Relaxed structures from a DFT study of the aqueous equilibrium [Fe(C3H4N2)(H2O)5]³⁺ ⇌ [Fe(C3H4N2)(OH)(H2O)4]²⁺ + H⁺; ligand, in any protonation state: imidazole

They can include metastable forms and fragments. Learned potentials proposed many of the starting structures.

A dissolved species (3 C, 1 Fe, 14 H, 2 N and 5 O atoms, charge +3, sextet), relaxed in B3LYP-D4 in a continuum of water:
25
pbc="F F F"
Fe 0.645 0.335 -0.405
C -2.299 -1.531 1.948
C -1.03 -1.067 1.744
N -0.967 -0.512 0.474
C -2.183 -0.64 -0.076
N -2.999 -1.249 0.79
H -2.762 -2.029 2.796
H -0.167 -1.089 2.403
H -2.473 -0.306 -1.069
O 0.132 2.199 0.28
O -0.36 0.681 -2.159
O 1.857 0.053 1.226
O 1.29 -1.466 -1.15
O 2.294 1.207 -1.345
H -0.581 1.598 -2.399
H 2.138 1.844 -2.064
H 2.221 -1.546 -1.426
H -0.385 2.29 1.099
H 2.147 0.829 1.737
H -3.98 -1.467 0.614
H 3.01 1.568 -0.794
H 0.819 2.889 0.295
H -0.044 0.238 -2.967
H 2.624 -0.54 1.136
H 1.054 -2.289 -0.688

A dissolved species (3 C, 1 Fe, 16 H, 2 N and 6 O atoms, charge +3, sextet), relaxed in B3LYP-D4 in a continuum of water:
28
pbc="F F F"
Fe 0.158 -0.762 0.137
C -0.546 3.242 -0.96
C 0.134 2.059 -1.064
N -0.404 1.166 -0.149
C -1.39 1.8 0.494
N -1.495 3.049 0.024
H -0.442 4.186 -1.486
H 0.956 1.784 -1.717
H -2.018 1.381 1.277
O 1.583 -0.76 -1.46
O 2.045 0.06 1.003
O 0.85 -2.692 0.42
O -1.004 -1.173 -1.704
O -0.033 -0.59 2.288
O -1.755 -1.535 0.694
H -2.171 3.741 0.348
H 2.522 -0.863 -1.231
H 1.42 -1.361 -2.207
H 2.76 -0.59 1.121
H 2.44 0.804 0.517
H 0.605 -3.145 1.245
H 1.793 -2.875 0.265
H -0.85 -2.05 -2.098
H -0.873 -0.533 -2.425
H 0.663 0.001 2.624
H -0.875 -0.269 2.655
H -1.813 -2.163 1.435
H -2.261 -1.915 -0.044

A dissolved species (3 C, 1 Fe, 14 H, 2 N and 5 O atoms, charge +3, sextet), relaxed in B3LYP-D4 in a continuum of water:
25
pbc="F F F"
Fe 0.451 0.69 -0.122
C -1.461 -1.616 -0.764
C -2.089 -2.66 -0.144
N -1.708 -2.602 1.183
C -0.884 -1.565 1.355
N -0.71 -0.936 0.184
H -1.491 -1.303 -1.803
H -2.761 -3.427 -0.519
H -0.43 -1.285 2.302
O -0.036 0.818 -2.108
O 1.071 0.746 1.831
O -1.088 1.975 0.299
O 2.075 -0.478 -0.59
O 1.652 2.37 -0.428
H -2.004 -3.242 1.92
H -0.565 1.572 -2.422
H 0.653 0.646 -2.774
H 1.983 0.471 2.035
H 0.88 1.539 2.363
H -0.887 2.914 0.461
H -1.787 1.713 0.923
H 1.942 -1.359 -0.982
H 2.829 -0.067 -1.049
H 2.397 2.528 0.177
H 1.969 2.558 -1.328

A dissolved species (3 C, 1 Fe, 16 H, 2 N and 6 O atoms, charge +3, sextet), relaxed in B3LYP-D4 in a continuum of water:
28
pbc="F F F"
Fe 0.346 0.513 -0.491
C -1.671 -2.753 1.233
C -1.232 -2.032 0.157
N -0.542 -0.925 0.627
C -0.567 -0.979 1.964
N -1.239 -2.069 2.351
H -2.242 -3.675 1.303
H -1.359 -2.222 -0.905
H -0.116 -0.258 2.64
O 0.77 1.746 1.207
O 1.322 1.983 -1.562
O -1.496 1.706 -0.139
O 1.204 -0.941 -1.833
O 2.327 -0.158 0.284
O -0.967 0.287 -2.172
H -1.4 -2.342 3.321
H 0.287 2.586 1.295
H 1.698 1.94 1.419
H 1.078 2.117 -2.494
H 1.423 2.864 -1.162
H -1.424 2.654 -0.348
H -1.86 1.658 0.762
H 1.92 -1.415 -1.375
H 0.614 -1.616 -2.209
H 2.362 -0.362 1.234
H 3.057 0.464 0.116
H -0.583 0.317 -3.066
H -1.711 0.913 -2.159

A dissolved species (3 C, 1 Fe, 14 H, 2 N and 5 O atoms, charge +3, sextet), relaxed in B3LYP-D4 in a continuum of water:
25
pbc="F F F"
Fe -0.727 -0.395 0.114
C 3.143 1.188 -0.363
C 2.276 0.23 0.085
N 0.989 0.606 -0.274
C 1.084 1.773 -0.928
N 2.366 2.141 -0.994
H 4.224 1.276 -0.293
H 2.474 -0.687 0.63
H 0.255 2.341 -1.343
O -1.884 1.025 -0.811
O 0.235 -1.933 1.072
O -0.622 -1.443 -1.645
O -2.512 -1.406 0.497
O -0.965 0.57 1.912
H -2.525 -2.069 1.209
H -2.495 1.555 -0.269
H 0.208 -2.824 0.679
H -1.549 0.168 2.58
H -1.161 -2.249 -1.736
H -3.335 -0.892 0.571
H 0.245 -1.628 -2.047
H 2.709 2.992 -1.44
H -2.359 0.777 -1.624
H 0.11 -2.036 2.032
H -0.187 0.919 2.382

A dissolved species (3 C, 1 Fe, 14 H, 2 N and 5 O atoms, charge +3, sextet), relaxed in B3LYP-D4 in a continuum of water:
25
pbc="F F F"
Fe -0.257 0.475 0.64
C 0.78 -1.637 -2.847
C -0.018 -0.775 -2.148
N 0.492 -0.654 -0.864
C 1.58 -1.433 -0.792
N 1.773 -2.032 -1.971
H 0.735 -2 -3.87
H -0.907 -0.239 -2.465
H 2.214 -1.566 0.08
O -1.771 1.251 -0.51
O 1.181 -0.149 1.965
O 0.906 2.089 0.144
O -1.494 -1.056 1.226
O -1.02 1.614 2.213
H 0.644 2.967 0.473
H -1.956 1.878 2.18
H -2.687 0.988 -0.311
H 1.799 0.513 2.323
H -1.756 -1.734 0.579
H 2.535 -2.677 -2.181
H -0.835 1.333 3.126
H 1.207 2.202 -0.775
H 0.91 -0.722 2.704
H -1.775 2.21 -0.68
H -2.28 -0.846 1.761

A dissolved species (3 C, 1 Fe, 14 H, 2 N and 5 O atoms, charge +3, sextet), relaxed in B3LYP-D4 in a continuum of water:
25
pbc="F F F"
Fe -0.1 -0.61 0.557
C -0.79 1.874 -1.106
C -0.212 2.725 -2.006
N 1.079 2.267 -2.19
C 1.271 1.185 -1.431
N 0.147 0.914 -0.751
H -1.792 1.878 -0.689
H -0.594 3.6 -2.525
H 2.199 0.621 -1.381
O -0.357 -2.182 1.908
O -0.762 -1.856 -0.934
O 1.819 -1.291 0.315
O -2.046 -0.11 0.968
O 0.531 0.527 2.142
H 1.78 2.682 -2.805
H -1.257 -2.521 2.057
H 0.231 -2.954 1.838
H -0.791 -2.814 -0.763
H -0.446 -1.733 -1.847
H 1.957 -2.166 -0.09
H 2.435 -1.218 1.066
H -2.757 -0.68 0.624
H -2.285 0.132 1.88
H 0.31 0.235 3.045
H 0.43 1.495 2.116

A dissolved species with 12 outer waters (3 C, 1 Fe, 38 H, 2 N and 17 O atoms, charge +3, sextet), relaxed in B3LYP-D4 in a continuum of water:
61
pbc="F F F"
Fe -0.024 0.109 -0.059
C -3.054 -2.341 1.68
C -1.916 -1.581 1.75
N -1.633 -1.095 0.484
C -2.582 -1.55 -0.332
N -3.452 -2.302 0.36
H -3.607 -2.891 2.436
H -1.29 -1.348 2.605
H -2.658 -1.354 -1.397
O -1.192 1.765 0.083
O -0.519 -0.084 -2.015
O 0.493 0.326 1.928
O 1.217 -1.535 -0.111
O 1.555 1.287 -0.601
H -0.305 0.633 -2.668
H 2.019 1.124 -1.469
H 1.697 -1.679 -0.993
H -1.946 1.734 0.756
H 0.597 1.25 2.251
H -4.27 -2.766 -0.034
H 2.242 1.509 0.086
H -0.742 2.644 0.179
H -0.421 -0.962 -2.49
H 1.352 -0.135 2.147
H 0.825 -2.408 0.159
O -3.098 1.701 1.875
H -2.592 1.906 2.704
H -3.413 0.79 1.99
O 0.031 4.159 0.445
H -0.559 4.928 0.495
H 0.704 4.393 -0.215
O 2.598 0.827 -3.012
H 3.389 1.299 -3.313
H 1.839 1.201 -3.518
O 0.158 1.735 -3.89
H -0.211 1.549 -4.769
H -0.038 2.67 -3.721
O -0.227 -2.385 -3.273
H -0.637 -3.138 -2.763
H -0.584 -2.435 -4.172
O 3.246 1.88 1.379
H 3.965 2.512 1.227
H 2.584 2.345 1.94
O -1.229 -4.379 -1.776
H -0.794 -4.249 -0.902
H -2.177 -4.271 -1.603
O 0.968 2.936 2.693
H 1.306 3.507 3.4
H 0.667 3.529 1.962
O 2.904 -0.807 2.108
H 3.291 0.057 1.854
H 2.66 -1.225 1.259
O -1.53 2.298 4.009
H -0.68 2.568 3.601
H -1.813 3.063 4.533
O 0.14 -3.902 0.593
H 0.775 -4.595 0.833
H -0.453 -3.819 1.358
O 2.361 -1.884 -2.434
H 1.538 -2.151 -2.902
H 2.524 -0.961 -2.731

A dissolved species (3 C, 1 Fe, 13 H, 2 N and 5 O atoms, charge +2, sextet), relaxed in B3LYP-D4 in a continuum of water:
24
pbc="F F F"
Fe 0.691 -0.58 -0.27
C -1.807 2.655 0.913
C -0.933 1.638 1.192
N -0.602 1.006 0.005
C -1.262 1.629 -0.971
N -1.996 2.626 -0.453
H -2.3 3.384 1.55
H -0.525 1.32 2.147
H -1.224 1.383 -2.03
O 1.837 -2.405 -0.146
O -0.699 -1.738 -1.357
O 2.042 0.186 1.148
O 1.554 0.049 -1.762
O -0.23 -1.493 1.466
H -2.591 3.256 -0.989
H 2.801 -2.281 -0.101
H 1.685 -3.023 -0.882
H -0.903 -1.425 -2.254
H -1.552 -1.917 -0.927
H 2.944 0.368 0.834
H 2.133 -0.307 1.982
H 2.181 -0.509 -2.249
H -0.058 -2.444 1.568
H -1.188 -1.378 1.585

A dissolved species (3 C, 1 Fe, 11 H, 2 N and 4 O atoms, charge +2, sextet), relaxed in B3LYP-D4 in a continuum of water:
21
pbc="F F F"
Fe 1.12 -0.368 -0.343
C -2.699 0.849 0.894
C -1.407 0.474 1.141
N -0.79 0.215 -0.074
C -1.692 0.43 -1.034
N -2.849 0.812 -0.478
H -3.511 1.134 1.557
H -0.879 0.371 2.086
H -1.528 0.316 -2.104
O 1.419 -0.681 -2.092
O 2.343 -0.507 1.283
O 0.699 -2.368 0.16
O 1.837 1.61 -0.354
H -3.7 1.038 -0.993
H 2.264 -0.993 -2.456
H 2.66 -1.375 1.587
H 3.075 0.124 1.4
H 0.299 -2.533 1.032
H 0.143 -2.837 -0.486
H 1.613 2.163 0.414
H 1.586 2.125 -1.141

A dissolved species (3 C, 1 Fe, 13 H, 2 N and 5 O atoms, charge +2, sextet), relaxed in B3LYP-D4 in a continuum of water:
24
pbc="F F F"
Fe -0.607 0.073 -0.659
C 1.947 -1.435 2.392
C 0.718 -1.084 1.901
N 0.881 -0.589 0.617
C 2.184 -0.641 0.339
N 2.849 -1.147 1.39
H 2.254 -1.855 3.346
H -0.26 -1.151 2.369
H 2.654 -0.325 -0.588
O -0.462 1.966 0.395
O -2.107 1.2 -1.731
O -2.135 -0.355 0.714
O -0.827 -1.459 -1.649
O 0.777 0.958 -1.959
H -1.522 -1.51 -2.326
H -3 0.817 -1.69
H 0.851 1.928 -1.946
H -0.23 1.93 1.338
H -2.608 0.391 1.12
H -1.917 1.324 -2.677
H 3.858 -1.289 1.432
H -1.231 2.557 0.329
H 0.742 0.69 -2.893
H -2.81 -0.997 0.436

A dissolved species (3 C, 1 Fe, 13 H, 2 N and 5 O atoms, charge +2, sextet), relaxed in B3LYP-D4 in a continuum of water:
24
pbc="F F F"
Fe -0.499 0.637 0.489
C 1.226 -2.42 -1.929
C 1.195 -1.135 -1.458
N 0.127 -1.011 -0.585
C -0.475 -2.201 -0.531
N 0.166 -3.067 -1.33
H 1.894 -2.923 -2.624
H 1.853 -0.3 -1.68
H -1.35 -2.446 0.064
O 0.916 0.168 2.003
O 1.166 1.752 -0.347
O -1.978 -0.102 1.291
O -1.569 1.368 -1.17
O -0.818 2.497 1.485
H -0.096 -4.043 -1.466
H 0.963 -0.773 2.245
H 0.799 0.652 2.839
H 1.946 1.833 0.226
H 0.968 2.65 -0.659
H -1.98 -0.303 2.24
H -1.096 1.392 -2.02
H -1.966 2.249 -1.058
H -1.344 2.465 2.302
H -0.048 3.059 1.673

A dissolved species (3 C, 1 Fe, 13 H, 2 N and 5 O atoms, charge +2, sextet), relaxed in B3LYP-D4 in a continuum of water:
24
pbc="F F F"
Fe -0.622 0.427 0.473
C 2.077 -1.032 -2.479
C 1.754 -0.195 -1.445
N 0.472 -0.499 -1.017
C 0.03 -1.498 -1.779
N 0.975 -1.839 -2.669
H 2.974 -1.123 -3.086
H 2.342 0.594 -0.983
H -0.943 -1.978 -1.707
O 0.941 -0.183 1.85
O -1.4 1.239 2.318
O -2.04 0.981 -0.554
O -1.517 -1.382 1.065
O 0.467 2.214 0.309
H -1.191 -1.789 1.886
H -2.236 0.838 2.61
H -0.042 3.007 0.071
H 0.998 0.334 2.671
H -2.774 1.475 -0.156
H 0.885 -2.576 -3.368
H -2.487 -1.4 1.11
H -1.559 2.198 2.301
H 1.043 2.463 1.051
H 1.852 -0.278 1.528

A dissolved species (3 C, 1 Fe, 11 H, 2 N and 4 O atoms, charge +2, sextet), relaxed in B3LYP-D4 in a continuum of water:
21
pbc="F F F"
Fe 1.029 -0.368 -0.216
C -2.952 0.067 1.092
C -1.632 -0.219 1.307
N -0.95 -0.073 0.106
C -1.849 0.292 -0.815
N -3.057 0.384 -0.246
H -3.809 0.074 1.759
H -1.127 -0.516 2.221
H -1.648 0.486 -1.865
O 0.856 0.328 -2.178
O 1.367 -0.684 1.823
O 2.303 1.213 0.021
O 1.463 -2.057 -0.696
H -3.914 0.646 -0.734
H 1.416 -0.107 -2.844
H 0.898 1.284 -2.354
H 1.468 0.076 2.422
H 2.071 -1.316 2.05
H 2.76 1.595 -0.749
H 2.927 1.224 0.767
H 2.38 -2.328 -0.874

A dissolved species (3 C, 1 Fe, 13 H, 2 N and 5 O atoms, charge +2, sextet), relaxed in B3LYP-D4 in a continuum of water:
24
pbc="F F F"
Fe 0.264 -0.634 0.567
C -0.212 2.793 -1.917
C -0.407 2.115 -0.743
N 0.165 0.859 -0.86
C 0.696 0.781 -2.08
N 0.485 1.931 -2.738
H -0.5 3.791 -2.236
H -0.91 2.435 0.165
H 1.223 -0.075 -2.497
O -0.079 -2.151 -0.85
O -1.904 -0.576 0.648
O 2.087 -0.848 0.586
O 0.183 0.751 2.146
O -0.108 -2.14 2.071
H 2.498 -1.528 1.145
H -2.306 -0.893 1.474
H -0.964 -2.555 -0.86
H 0.951 0.779 2.742
H 0.077 -3.049 1.782
H -2.375 0.242 0.417
H 0.392 -2.018 2.896
H 0.791 2.127 -3.691
H -0.608 0.747 2.712
H 0.562 -2.882 -0.88

A dissolved species (3 C, 1 Fe, 13 H, 2 N and 5 O atoms, charge +2, sextet), relaxed in B3LYP-D4 in a continuum of water:
24
pbc="F F F"
Fe 0.02 0.937 0.104
C 0.476 -3.16 1.115
C 0.537 -1.819 1.385
N 0.127 -1.122 0.259
C -0.176 -2.027 -0.673
N 0.024 -3.261 -0.185
H 0.708 -4.034 1.717
H 0.843 -1.308 2.293
H -0.531 -1.815 -1.677
O 1.928 0.996 -0.795
O 0.567 1.37 1.805
O -0.69 0.676 -1.931
O -0.208 2.988 -0.422
O -2.06 0.909 0.521
H -0.135 -4.127 -0.698
H 2.351 1.871 -0.833
H 2.596 0.39 -0.429
H -0.088 1.532 2.503
H -1.588 0.994 -2.125
H -0.122 1.028 -2.637
H 0.317 3.626 0.09
H -0.126 3.244 -1.356
H -2.325 0.332 1.257
H -2.446 1.781 0.714

A dissolved species with 12 outer waters (3 C, 1 Fe, 37 H, 2 N and 17 O atoms, charge +2, sextet), relaxed in B3LYP-D4 in a continuum of water:
60
pbc="F F F"
Fe 0.045 0.068 -0.563
C -2.183 3.625 0.258
C -1.046 2.859 0.315
N -1.271 1.687 -0.383
C -2.517 1.748 -0.851
N -3.094 2.903 -0.482
H -2.417 4.604 0.668
H -0.098 3.062 0.804
H -3.012 0.982 -1.442
O 1.01 -1.821 -0.403
O -1.02 -0.616 -2.229
O 0.968 0.607 1.199
O 1.333 0.896 -1.624
O -1.474 -0.986 0.641
H -4.06 3.196 -0.72
H 1.998 -1.784 -0.504
H 0.665 -2.541 -1.008
H -0.432 -0.996 -2.936
H -1.682 -1.321 -2.026
H 1.96 0.591 1.21
H 0.637 0.282 2.082
H 1.88 0.355 -2.235
H -1.05 -1.661 1.222
H -1.933 -0.364 1.268
O -0.023 -3.702 -1.995
H 0.162 -3.22 -2.831
H -0.967 -3.522 -1.812
O 0.109 -2.715 2.073
H 0.648 -2.59 1.26
H -0.082 -3.663 2.131
O 3.676 -1.536 -0.615
H 4.278 -2.234 -0.316
H 3.814 -0.762 -0.011
O -2.426 0.61 2.599
H -2.339 1.548 2.369
H -1.596 0.389 3.082
O -2.568 -2.63 -1.272
H -2.444 -2.137 -0.431
H -3.523 -2.743 -1.391
O 0.001 -0.327 3.497
H 0.05 -1.276 3.262
H 0.514 -0.202 4.332
O 3.172 2.654 -0.805
H 2.42 2.085 -1.13
H 2.752 3.433 -0.41
O 3.657 0.68 0.955
H 3.635 1.491 0.379
H 4.249 0.879 1.696
O -5.736 3.638 -1.174
H -5.801 4.475 -1.662
H -6.33 3.754 -0.415
O 0.627 -1.835 -3.967
H 0.511 -1.788 -4.928
H 1.536 -1.495 -3.776
O 1.397 0.155 5.806
H 1.002 -0.255 6.592
H 2.309 -0.177 5.791
O 2.991 -0.784 -3.139
H 3.714 -0.454 -3.694
H 3.404 -1.119 -2.307
